Relaxed structures from a DFT study of the aqueous cleavage of the Si-H bond of SiH(GeH3)2-H (a cluster model of SiGe) by OH⁻; 3 further explicit waters

They can include metastable forms and fragments. Learned potentials proposed many of the starting structures.

The reactants' complex (2 Ge, 15 H, 4 O and 1 Si atoms, charge -1, singlet), relaxed in B3LYP-D4 in a continuum of water:
22
pbc="F F F"
Ge 1.079 -2.179 -1.182
Si -0.965 -0.969 -1.441
Ge -0.589 1.215 -2.331
H -1.684 -0.88 -0.145
O -0.153 0.635 2.416
O 1.922 1.35 0.985
O -1.876 2.135 1.149
O 0.042 -1.964 2.464
H 2.004 -1.507 -0.15
H 1.827 -2.242 -2.531
H 0.809 -3.626 -0.718
H -1.835 -1.715 -2.393
H 0.229 2.091 -1.358
H -1.922 1.944 -2.606
H 0.193 1.125 -3.658
H -0.036 0.989 3.309
H 1.118 1.079 1.544
H 1.561 1.501 0.099
H -1.358 2.57 0.456
H -1.204 1.556 1.647
H -0.026 -0.948 2.453
H 0.863 -2.16 1.992

The products' complex (2 Ge, 15 H, 4 O and 1 Si atoms, charge -1, singlet), relaxed in B3LYP-D4 in a continuum of water:
22
pbc="F F F"
Ge 0.442 0.078 -2.684
Si -0.857 -0.551 -0.76
Ge -2.233 1.345 -0.215
H 1.31 2.327 0.382
O 0.034 0.459 2.677
O -0.325 -3.39 1.624
O 0.059 -1.036 0.477
O 2.691 -0.797 0.221
H 1.366 1.286 -2.396
H -0.459 0.488 -3.875
H 1.357 -1.063 -3.194
H -1.801 -1.616 -1.233
H -3.158 1.093 1.001
H -3.155 1.742 -1.396
H -1.394 2.6 0.126
H 0.469 1.282 2.412
H -0.671 -3.191 2.506
H -0.194 -2.493 1.194
H 0.042 -0.099 1.847
H 1.94 2.263 0.806
H 1.698 -0.887 0.315
H 2.839 0.158 0.166

An intermediate (2 Ge, 15 H, 4 O and 1 Si atoms, charge -1, singlet), relaxed in B3LYP-D4 in a continuum of water:
22
pbc="F F F"
Ge -0.969 1.676 -0.925
Si -1.683 0.553 1.071
Ge -2.704 -1.524 0.437
H 1.635 -0.409 1.489
O 2.776 -0.26 -2.03
O 2.705 1.461 0.214
O -0.477 0.367 2.18
O 1.276 -2.003 -0.401
H -0.073 2.899 -0.614
H -2.197 2.188 -1.713
H -0.175 0.746 -1.864
H -2.735 1.387 1.715
H -3.968 -1.272 -0.418
H -3.129 -2.37 1.66
H -1.754 -2.4 -0.413
H 2.224 -0.947 -1.595
H 2.257 0.74 0.755
H 2.021 2.139 0.103
H 2.817 0.439 -1.341
H 0.454 0.015 1.861
H 1.383 -1.378 0.38
H 0.318 -2.045 -0.549
